Relaxed structures from a DFT study of interstitial H at the coincidence interface of B20 CoSi(001) with Ti-terminated TiN(111)

They can include metastable forms and reference structures, such as a clean host or a free molecule. Learned potentials proposed many of the starting structures, and made any amorphous part.

A slab (Co72HN45Si72Ti60, net moment 8.4 μB), relaxed in r2SCAN with the first 54 atoms held:
250
Lattice="8.7644 0 0 -4.3822 13.1466 0 0 0 34.04" pbc="T T F"
N 2.917 3.534 12.516
N 0.014 3.611 12.501
N -1.472 6.168 12.519
N 1.44 6.208 12.533
N 4.38 0.949 12.618
N 1.45 0.997 12.553
N 7.294 0.954 12.572
N 5.823 3.569 12.569
N 4.365 6.162 12.551
N -0.006 8.824 12.609
N 2.901 8.774 12.597
N 5.819 8.817 12.614
N -1.475 11.44 12.634
N 4.403 11.509 12.608
N 1.457 11.472 12.668
Ti 7.329 2.768 13.596
Ti 2.895 5.268 13.582
Ti 2.973 10.552 13.641
Ti 0.004 0.122 13.714
Ti 2.877 0.099 13.688
Ti -0.015 5.352 13.735
Ti -1.472 7.897 13.672
Ti 5.854 0.094 13.85
Ti 4.371 2.693 13.777
Ti 1.453 2.789 13.754
Ti 5.835 5.296 13.75
Ti 1.444 7.903 13.841
Ti 4.337 7.865 13.765
Ti -2.953 10.542 13.784
Ti -0.01 10.596 13.877
Si 2.731 1.835 15.731
Co -0.924 4.048 15.664
Co 3.558 4.154 15.66
Si 2.69 6.474 15.738
Si 6.923 1.785 15.807
Si -1.687 6.347 15.753
Co -0.784 8.612 15.798
Co 3.519 8.699 15.791
Co -0.718 12.825 15.825
Co 3.406 12.785 15.813
Si -1.666 10.73 15.935
Si 2.469 10.727 15.968
Si 1.313 4.169 16.13
Si -3.056 12.839 16.119
Si 5.69 4.057 16.34
Si 5.723 8.518 16.328
Co 0.435 1.923 16.429
Co 0.453 6.366 16.543
Co 4.849 6.366 16.525
Si 1.326 8.508 16.544
Co 4.838 10.729 16.612
Si 1.307 12.811 16.645
Co 4.795 1.92 16.656
Co 0.402 10.696 16.824
H -1.47 9.727 5.377
Ti -0.005 0.066 6.526
Ti 2.912 0.076 6.529
Ti 5.83 0.067 6.528
Ti 1.451 2.716 6.505
Ti 4.373 2.716 6.508
Ti 7.296 2.72 6.509
Ti -0.015 5.372 6.503
Ti 2.911 5.356 6.504
Ti 5.84 5.374 6.506
Ti -1.471 8.034 6.513
Ti 1.448 7.993 6.521
Ti 4.375 7.993 6.522
Ti -2.895 10.585 6.522
Ti -0.045 10.586 6.524
Ti 2.912 10.61 6.534
N -0.011 1.828 7.629
N 2.916 1.829 7.634
N 5.834 1.827 7.632
N -1.472 4.471 7.621
N 1.45 4.47 7.62
N 4.376 4.471 7.62
N -0.013 7.109 7.638
N 2.913 7.106 7.636
N 5.835 7.109 7.64
N -1.47 9.733 7.731
N 1.449 9.734 7.656
N 4.373 9.733 7.654
N -2.928 12.345 7.657
N -0.009 12.346 7.659
N 2.91 12.348 7.658
Ti -0.013 3.583 8.831
Ti 2.918 3.58 8.837
Ti 5.832 3.577 8.833
Ti -1.471 6.217 8.845
Ti 1.454 6.214 8.833
Ti 4.369 6.211 8.84
Ti 4.374 0.948 8.861
Ti 1.453 0.955 8.852
Ti 7.293 0.951 8.855
Ti -2.942 8.841 8.884
Ti 0.001 8.839 8.883
Ti 2.91 8.843 8.868
Ti -1.464 11.484 8.894
Ti 1.45 11.467 8.882
Ti 4.374 11.469 8.874
N -0.009 0.073 10.123
N 2.921 0.068 10.128
N 5.829 0.068 10.135
N 1.456 2.704 10.091
N 4.379 2.698 10.095
N 7.291 2.705 10.092
N -0.01 5.346 10.09
N 2.915 5.334 10.082
N 5.83 5.338 10.09
N -1.475 7.966 10.123
N 1.449 7.97 10.125
N 4.37 7.966 10.12
N -2.93 10.591 10.143
N 2.908 10.589 10.14
N -0.008 10.59 10.154
Ti 0.006 1.829 11.338
Ti 1.438 4.447 11.304
Ti 4.392 4.442 11.345
Ti -1.482 4.47 11.339
Ti 2.917 1.824 11.355
Ti 5.827 1.812 11.357
Ti -0.005 7.091 11.365
Ti 2.906 7.095 11.36
Ti 5.819 7.077 11.371
Ti -1.464 9.724 11.418
Ti 1.438 9.723 11.423
Ti 4.37 9.716 11.397
Ti -2.938 12.326 11.368
Ti 0.009 12.326 11.44
Ti 2.908 12.356 11.4
Co 2.559 0.958 17.848
Co -1.782 5.374 17.844
Co 2.594 5.376 17.804
Co 7.02 0.998 17.944
Si -0.875 3.223 17.879
Si 3.455 3.244 17.883
Si -0.891 7.61 17.942
Si 3.506 7.627 17.928
Co -1.811 9.732 17.966
Co 2.615 9.761 18.011
Si -0.923 12.005 18.041
Si 3.508 11.985 18.012
Si 0.465 1.039 18.705
Si 0.474 5.404 18.676
Si 4.841 5.405 18.677
Si 4.836 1.046 18.78
Co 1.345 3.159 18.759
Co 5.74 3.175 18.788
Co 1.357 7.539 18.812
Co 5.729 7.533 18.8
Si 4.842 9.792 18.774
Si 0.469 9.78 18.858
Co -3.042 11.93 18.859
Co 1.355 11.947 18.903
Co -0.842 4.101 20.044
Co 3.52 4.099 20.038
Si 2.643 1.868 20.125
Si 7.047 1.874 20.143
Si -1.722 6.219 20.118
Si 2.663 6.223 20.112
Co -0.863 8.45 20.108
Co 3.536 8.457 20.106
Co -0.87 12.882 20.125
Co 3.545 12.879 20.124
Si -1.733 10.612 20.186
Si 2.669 10.622 20.197
Si 1.29 4.048 20.924
Si 5.668 4.051 20.926
Co 0.422 1.917 21.004
Co 4.791 1.917 21.004
Co 0.418 6.274 20.99
Co 4.796 6.272 20.985
Si 1.294 8.407 20.974
Si 5.672 8.41 20.965
Co 0.409 10.665 21.047
Co 4.801 10.666 21.036
Si -3.101 12.819 20.985
Si 1.281 12.822 20.997
Co 2.601 0.998 22.291
Co 6.987 0.997 22.29
Si -0.903 3.232 22.323
Si 3.475 3.233 22.322
Co -1.778 5.359 22.271
Co 2.604 5.361 22.27
Si -0.902 7.592 22.34
Si 3.483 7.593 22.339
Co -1.782 9.736 22.307
Co 2.604 9.738 22.307
Si -0.91 11.993 22.359
Si 3.479 11.993 22.358
Si 0.467 5.411 23.136
Si 4.849 5.412 23.136
Si 0.463 1.042 23.152
Si 4.844 1.043 23.153
Co 1.337 3.18 23.197
Co 5.718 3.181 23.195
Co 1.335 7.551 23.209
Co 5.717 7.551 23.209
Si 0.467 9.792 23.168
Si 4.85 9.793 23.165
Co -3.048 11.945 23.223
Co 1.334 11.945 23.221
Co -0.844 4.105 24.474
Co 3.537 4.106 24.474
Si -1.735 6.238 24.547
Si 2.648 6.238 24.547
Co -0.844 8.48 24.488
Co 3.538 8.48 24.487
Co -0.845 12.874 24.49
Co 3.538 12.874 24.49
Si 2.645 1.867 24.553
Si 7.028 1.867 24.551
Si -1.735 10.624 24.563
Si 2.647 10.625 24.562
Co 0.399 1.89 25.376
Co 4.781 1.89 25.375
Si 1.28 4.041 25.361
Si 5.662 4.04 25.36
Co 0.399 6.265 25.372
Co 4.781 6.265 25.372
Si 1.282 8.418 25.371
Si 5.664 8.418 25.37
Co 0.399 10.648 25.385
Co 4.781 10.649 25.385
Si -3.104 12.807 25.375
Si 1.279 12.806 25.374
Co -1.741 5.334 26.65
Co 2.641 5.334 26.649
Co 2.64 0.957 26.657
Co 7.022 0.957 26.656
Co -1.741 9.715 26.66
Co 2.641 9.715 26.66
Si -0.869 3.191 26.916
Si 3.513 3.191 26.917
Si -0.868 7.568 26.918
Si 3.514 7.568 26.917
Si -0.871 11.955 26.922
Si 3.511 11.956 26.922
Si 0.498 0.959 27.541
Si 4.88 0.959 27.54
Co 1.318 3.132 27.49
Co 5.701 3.132 27.49
Si 0.499 5.337 27.535
Si 4.881 5.337 27.535
Co 1.32 7.508 27.493
Co 5.702 7.508 27.493
Si 0.5 9.717 27.544
Si 4.882 9.717 27.544
Co -3.065 11.894 27.498
Co 1.317 11.895 27.498

A slab (Co72HN45Si72Ti60, net moment 8.4 μB), relaxed in r2SCAN with the first 54 atoms held:
250
Lattice="8.7644 0 0 -4.3822 13.1466 0 0 0 34.04" pbc="T T F"
N 2.917 3.534 12.516
N 0.014 3.611 12.501
N -1.472 6.168 12.519
N 1.44 6.208 12.533
N 4.38 0.949 12.618
N 1.45 0.997 12.553
N 7.294 0.954 12.572
N 5.823 3.569 12.569
N 4.365 6.162 12.551
N -0.006 8.824 12.609
N 2.901 8.774 12.597
N 5.819 8.817 12.614
N -1.475 11.44 12.634
N 4.403 11.509 12.608
N 1.457 11.472 12.668
Ti 7.329 2.768 13.596
Ti 2.895 5.268 13.582
Ti 2.973 10.552 13.641
Ti 0.004 0.122 13.714
Ti 2.877 0.099 13.688
Ti -0.015 5.352 13.735
Ti -1.472 7.897 13.672
Ti 5.854 0.094 13.85
Ti 4.371 2.693 13.777
Ti 1.453 2.789 13.754
Ti 5.835 5.296 13.75
Ti 1.444 7.903 13.841
Ti 4.337 7.865 13.765
Ti -2.953 10.542 13.784
Ti -0.01 10.596 13.877
Si 2.731 1.835 15.731
Co -0.924 4.048 15.664
Co 3.558 4.154 15.66
Si 2.69 6.474 15.738
Si 6.923 1.785 15.807
Si -1.687 6.347 15.753
Co -0.784 8.612 15.798
Co 3.519 8.699 15.791
Co -0.718 12.825 15.825
Co 3.406 12.785 15.813
Si -1.666 10.73 15.935
Si 2.469 10.727 15.968
Si 1.313 4.169 16.13
Si -3.056 12.839 16.119
Si 5.69 4.057 16.34
Si 5.723 8.518 16.328
Co 0.435 1.923 16.429
Co 0.453 6.366 16.543
Co 4.849 6.366 16.525
Si 1.326 8.508 16.544
Co 4.838 10.729 16.612
Si 1.307 12.811 16.645
Co 4.795 1.92 16.656
Co 0.402 10.696 16.824
Ti -0.01 0.081 6.525
Ti 2.912 0.08 6.527
Ti 5.834 0.082 6.527
Ti 1.451 2.716 6.506
Ti 4.373 2.715 6.508
Ti 7.296 2.717 6.51
Ti -0.01 5.357 6.502
Ti 2.911 5.357 6.504
Ti 5.835 5.36 6.505
Ti -1.471 7.991 6.52
Ti 1.449 7.992 6.52
Ti 4.374 7.991 6.52
Ti -2.931 10.608 6.531
Ti -0.01 10.608 6.534
Ti 2.912 10.61 6.536
N -0.01 1.831 7.635
N 2.915 1.831 7.636
N 5.833 1.831 7.638
N -1.472 4.468 7.623
N 1.453 4.468 7.624
N 4.373 4.469 7.624
N -0.011 7.105 7.639
N 2.912 7.104 7.637
N 5.833 7.106 7.642
N -1.47 9.73 7.661
N 1.451 9.73 7.662
N 4.371 9.729 7.66
N 2.91 12.35 7.658
N -2.928 12.35 7.658
N -0.009 12.35 7.66
Ti -0.012 3.582 8.833
Ti 2.917 3.58 8.838
Ti 5.832 3.575 8.835
Ti -1.471 6.214 8.845
Ti 1.453 6.214 8.834
Ti 4.37 6.211 8.841
Ti 4.373 0.946 8.862
Ti 7.293 0.949 8.858
Ti 1.454 0.953 8.853
Ti -2.93 8.847 8.875
Ti -0.011 8.845 8.874
Ti 2.909 8.843 8.872
Ti -1.464 11.472 8.884
Ti 1.45 11.469 8.883
Ti 4.373 11.471 8.874
N -0.009 0.074 10.124
N 2.921 0.064 10.126
N 5.829 0.068 10.136
N 1.457 2.704 10.092
N 4.378 2.697 10.097
N 7.291 2.704 10.094
N -0.01 5.345 10.091
N 2.914 5.334 10.084
N 5.83 5.337 10.091
N -1.475 7.966 10.121
N 1.448 7.971 10.124
N 4.372 7.966 10.118
N -2.929 10.59 10.139
N 2.908 10.589 10.141
N -0.009 10.589 10.151
Ti 0.006 1.829 11.339
Ti 1.438 4.448 11.306
Ti 4.392 4.443 11.346
Ti -1.482 4.471 11.341
Ti 2.917 1.825 11.356
Ti 5.827 1.812 11.358
Ti -0.004 7.092 11.362
Ti 2.906 7.094 11.361
Ti 5.819 7.078 11.368
Ti -1.464 9.723 11.417
Ti 1.437 9.722 11.421
Ti 4.372 9.714 11.395
Ti -2.937 12.325 11.366
Ti 0.008 12.326 11.438
Ti 2.908 12.355 11.401
Co 2.559 0.958 17.848
Co -1.782 5.374 17.844
Co 2.593 5.376 17.804
Co 7.019 0.998 17.944
Si -0.875 3.223 17.88
Si 3.454 3.243 17.883
Si -0.892 7.61 17.942
Si 3.507 7.627 17.928
Co -1.811 9.732 17.966
Co 2.615 9.761 18.011
Si -0.923 12.005 18.041
Si 3.509 11.985 18.012
Si 0.465 1.038 18.706
Si 0.474 5.404 18.676
Si 4.842 5.405 18.677
Si 4.835 1.046 18.78
Co 1.345 3.159 18.76
Co 5.74 3.175 18.788
Co 1.358 7.54 18.812
Co 5.729 7.533 18.801
Si 4.842 9.793 18.774
Si 0.469 9.78 18.858
Co -3.041 11.93 18.86
Co 1.355 11.947 18.903
Co -0.842 4.1 20.044
Co 3.521 4.099 20.037
Si 2.643 1.867 20.125
Si 7.047 1.874 20.143
Si -1.722 6.219 20.118
Si 2.663 6.223 20.111
Co -0.862 8.45 20.109
Co 3.536 8.458 20.106
Co -0.87 12.881 20.126
Co 3.544 12.878 20.125
Si -1.733 10.612 20.187
Si 2.669 10.622 20.198
Si 1.29 4.048 20.924
Si 5.669 4.051 20.926
Co 0.421 1.917 21.006
Co 4.792 1.916 21.004
Co 0.42 6.275 20.989
Co 4.796 6.272 20.984
Si 1.295 8.408 20.974
Si 5.672 8.41 20.965
Co 0.41 10.665 21.048
Co 4.801 10.665 21.038
Si -3.101 12.819 20.985
Si 1.28 12.822 20.999
Co 2.6 0.998 22.29
Co 6.986 0.996 22.291
Si -0.904 3.232 22.321
Si 3.476 3.233 22.321
Co -1.777 5.36 22.27
Co 2.603 5.361 22.268
Si -0.901 7.592 22.342
Si 3.485 7.594 22.339
Co -1.782 9.736 22.308
Co 2.604 9.739 22.309
Si -0.91 11.993 22.36
Si 3.48 11.994 22.36
Si 0.469 5.415 23.136
Si 4.853 5.413 23.135
Si 0.463 1.042 23.157
Si 4.843 1.044 23.156
Co 1.336 3.18 23.199
Co 5.718 3.178 23.196
Co 1.337 7.552 23.208
Co 5.719 7.552 23.212
Si 0.468 9.792 23.17
Si 4.85 9.793 23.168
Co -3.049 11.943 23.223
Co 1.334 11.945 23.225
Co -0.839 4.104 24.465
Co 3.544 4.107 24.465
Si 2.65 6.236 24.542
Co -0.844 8.479 24.49
Co 3.538 8.48 24.489
Co -0.845 12.873 24.49
Co 3.538 12.873 24.496
Si 2.648 1.871 24.554
Si 7.028 1.865 24.554
Si -1.733 6.233 24.55
Si -1.736 10.623 24.564
Si 2.647 10.624 24.566
Co 0.403 1.897 25.378
Co 4.775 1.894 25.38
Si 1.287 4.034 25.367
Si 5.66 4.037 25.367
Co 0.398 6.26 25.373
Co 4.787 6.264 25.37
Si 1.281 8.41 25.375
Si 5.664 8.418 25.373
Co 0.399 10.646 25.387
Co 4.78 10.65 25.391
Si -3.103 12.806 25.372
Si 1.276 12.809 25.377
Co 2.641 0.953 26.648
Co 2.648 5.342 26.632
Co 7.02 0.959 26.661
Co -1.732 5.323 26.656
Co -1.742 9.716 26.662
Co 2.636 9.708 26.663
Si -0.87 3.183 26.928
Si -0.872 7.563 26.91
Si 3.51 7.56 26.922
Si -0.875 11.955 26.919
Si 3.506 11.955 26.925
Si 3.489 3.184 26.991
Si 0.5 0.972 27.548
Si 4.879 0.962 27.541
Co 1.303 3.093 27.504
Co 5.695 3.132 27.496
Si 0.523 5.287 27.537
Si 4.877 5.336 27.534
Co 1.312 7.482 27.503
Co 5.702 7.505 27.492
Si 0.497 9.707 27.547
Si 4.879 9.713 27.547
Co -3.072 11.897 27.506
Co 1.312 11.891 27.504
H 1.563 3.376 28.931

A slab (Co72HN45Si72Ti60, net moment 9.1 μB), relaxed in r2SCAN with the first 54 atoms held:
250
Lattice="8.7644 0 0 -4.3822 13.1466 0 0 0 34.04" pbc="T T F"
N 2.917 3.534 12.516
N 0.014 3.611 12.501
N -1.472 6.168 12.519
N 1.44 6.208 12.533
N 4.38 0.949 12.618
N 1.45 0.997 12.553
N 7.294 0.954 12.572
N 5.823 3.569 12.569
N 4.365 6.162 12.551
N -0.006 8.824 12.609
N 2.901 8.774 12.597
N 5.819 8.817 12.614
N -1.475 11.44 12.634
N 4.403 11.509 12.608
N 1.457 11.472 12.668
Ti 7.329 2.768 13.596
Ti 2.895 5.268 13.582
Ti 2.973 10.552 13.641
Ti 0.004 0.122 13.714
Ti 2.877 0.099 13.688
Ti -0.015 5.352 13.735
Ti -1.472 7.897 13.672
Ti 5.854 0.094 13.85
Ti 4.371 2.693 13.777
Ti 1.453 2.789 13.754
Ti 5.835 5.296 13.75
Ti 1.444 7.903 13.841
Ti 4.337 7.865 13.765
Ti -2.953 10.542 13.784
Ti -0.01 10.596 13.877
Si 2.731 1.835 15.731
Co -0.924 4.048 15.664
Co 3.558 4.154 15.66
Si 2.69 6.474 15.738
Si 6.923 1.785 15.807
Si -1.687 6.347 15.753
Co -0.784 8.612 15.798
Co 3.519 8.699 15.791
Co -0.718 12.825 15.825
Co 3.406 12.785 15.813
Si -1.666 10.73 15.935
Si 2.469 10.727 15.968
Si 1.313 4.169 16.13
Si -3.056 12.839 16.119
Si 5.69 4.057 16.34
Si 5.723 8.518 16.328
Co 0.435 1.923 16.429
Co 0.453 6.366 16.543
Co 4.849 6.366 16.525
Si 1.326 8.508 16.544
Co 4.838 10.729 16.612
Si 1.307 12.811 16.645
Co 4.795 1.92 16.656
Co 0.402 10.696 16.824
Ti -0.01 0.081 6.525
Ti 2.912 0.08 6.527
Ti 5.834 0.082 6.527
Ti 1.451 2.716 6.506
Ti 4.373 2.715 6.508
Ti 7.296 2.717 6.51
Ti -0.011 5.357 6.502
Ti 2.911 5.357 6.504
Ti 5.834 5.36 6.505
Ti -1.471 7.991 6.52
Ti 1.449 7.992 6.52
Ti 4.373 7.991 6.52
Ti -2.931 10.608 6.531
Ti -0.011 10.608 6.534
Ti 2.912 10.61 6.536
N -0.01 1.831 7.635
N 2.915 1.831 7.636
N 5.833 1.831 7.638
N -1.473 4.468 7.623
N 1.453 4.468 7.624
N 4.373 4.469 7.624
N -0.011 7.105 7.639
N 2.912 7.104 7.637
N 5.833 7.106 7.642
N -1.471 9.73 7.661
N 1.451 9.73 7.662
N 4.371 9.729 7.66
N 2.91 12.35 7.658
N -2.928 12.35 7.658
N -0.009 12.35 7.66
Ti -0.013 3.582 8.833
Ti 2.917 3.58 8.838
Ti 5.831 3.575 8.835
Ti -1.472 6.214 8.844
Ti 1.453 6.214 8.834
Ti 4.37 6.211 8.841
Ti 4.373 0.946 8.862
Ti 7.293 0.949 8.858
Ti 1.454 0.953 8.853
Ti -2.93 8.847 8.875
Ti -0.011 8.845 8.874
Ti 2.909 8.843 8.872
Ti -1.465 11.472 8.884
Ti 1.45 11.469 8.883
Ti 4.373 11.471 8.874
N -0.009 0.074 10.124
N 2.92 0.064 10.126
N 5.829 0.068 10.136
N 1.456 2.703 10.092
N 4.378 2.697 10.097
N 7.29 2.704 10.094
N -0.01 5.345 10.091
N 2.914 5.334 10.084
N 5.83 5.337 10.091
N -1.475 7.966 10.121
N 1.447 7.971 10.124
N 4.372 7.966 10.118
N -2.929 10.59 10.139
N 2.908 10.589 10.14
N -0.009 10.589 10.151
Ti 0.006 1.829 11.339
Ti 1.438 4.448 11.306
Ti 4.392 4.443 11.346
Ti -1.482 4.471 11.341
Ti 2.917 1.825 11.356
Ti 5.827 1.812 11.358
Ti -0.004 7.092 11.362
Ti 2.906 7.094 11.361
Ti 5.819 7.078 11.368
Ti -1.464 9.723 11.417
Ti 1.437 9.722 11.421
Ti 4.372 9.714 11.395
Ti -2.937 12.325 11.366
Ti 0.008 12.326 11.438
Ti 2.908 12.355 11.401
Co 2.559 0.958 17.848
Co -1.782 5.374 17.844
Co 2.593 5.376 17.804
Co 7.019 0.998 17.944
Si -0.875 3.224 17.879
Si 3.455 3.244 17.883
Si -0.891 7.61 17.942
Si 3.506 7.627 17.927
Co -1.811 9.732 17.966
Co 2.616 9.761 18.01
Si -0.923 12.005 18.041
Si 3.508 11.985 18.012
Si 0.465 1.039 18.704
Si 0.474 5.404 18.675
Si 4.842 5.405 18.676
Si 4.835 1.047 18.78
Co 1.345 3.16 18.759
Co 5.74 3.175 18.787
Co 1.358 7.54 18.812
Co 5.729 7.534 18.8
Si 4.842 9.793 18.774
Si 0.469 9.78 18.858
Co -3.042 11.93 18.859
Co 1.355 11.947 18.903
Co -0.843 4.101 20.044
Co 3.52 4.1 20.037
Si 2.642 1.868 20.125
Si 7.046 1.875 20.142
Si -1.722 6.22 20.117
Si 2.663 6.223 20.113
Co -0.862 8.451 20.108
Co 3.536 8.458 20.105
Co -0.872 12.882 20.125
Co 3.544 12.879 20.124
Si -1.734 10.612 20.186
Si 2.669 10.622 20.197
Si 1.29 4.049 20.924
Si 5.668 4.051 20.925
Co 0.421 1.917 21.003
Co 4.789 1.917 21.003
Co 0.419 6.274 20.988
Co 4.796 6.272 20.984
Si 1.296 8.408 20.974
Si 5.672 8.411 20.963
Co 0.409 10.665 21.046
Co 4.801 10.666 21.037
Si -3.101 12.819 20.985
Si 1.279 12.823 20.997
Co 2.601 0.998 22.291
Co 6.986 1 22.287
Si -0.903 3.234 22.321
Si 3.474 3.233 22.322
Co -1.777 5.36 22.27
Co 2.606 5.362 22.272
Si -0.899 7.592 22.337
Si 3.485 7.594 22.34
Co -1.781 9.738 22.308
Co 2.609 9.738 22.308
Si -0.912 11.993 22.36
Si 3.476 11.994 22.355
Si 0.462 1.045 23.149
Si 0.469 5.412 23.136
Si 4.849 5.411 23.135
Si 4.841 1.043 23.152
Co 1.336 3.181 23.197
Co 5.715 3.182 23.193
Co 5.718 7.548 23.202
Co 1.339 7.552 23.211
Si 0.47 9.792 23.165
Si 4.851 9.794 23.168
Co -3.053 11.942 23.228
Co 1.332 11.945 23.22
Si 7.026 1.871 24.543
Co -0.843 4.105 24.474
Co 3.538 4.105 24.476
Si -1.73 6.236 24.542
Si 2.651 6.24 24.548
Co -0.836 8.478 24.483
Co 3.55 8.481 24.496
Co -0.848 12.872 24.495
Co 3.535 12.875 24.486
Si 2.641 1.865 24.555
Si -1.727 10.627 24.557
Si 2.652 10.62 24.558
Si 5.686 8.408 25.35
Co 0.397 1.89 25.375
Co 4.775 1.889 25.379
Si 1.28 4.041 25.36
Si 5.663 4.038 25.359
Co 0.403 6.267 25.372
Co 4.786 6.267 25.376
Si 1.29 8.42 25.374
Co 0.408 10.646 25.382
Co 4.789 10.657 25.418
Si -3.109 12.804 25.371
Si 1.274 12.81 25.369
Co 7.014 0.972 26.648
Co -1.743 5.336 26.647
Co -1.734 9.718 26.641
Co 2.619 0.933 26.663
Co 2.64 5.332 26.651
Co 2.655 9.723 26.669
Si 3.487 11.995 26.842
Si -0.868 3.199 26.919
Si 3.512 3.188 26.922
Si -0.864 7.572 26.915
Si 3.509 7.554 26.923
Si -0.869 11.948 26.927
Si 0.475 0.981 27.549
Si 4.875 0.96 27.542
Co 1.32 3.136 27.49
Co 5.699 3.133 27.492
Si 0.496 5.339 27.534
Si 4.88 5.337 27.535
Co 1.319 7.509 27.499
Co 5.704 7.511 27.492
Si 0.506 9.719 27.542
Si 4.879 9.682 27.532
Co 1.32 11.897 27.496
Co -3.079 11.902 27.576
H 5.023 10.866 28.702
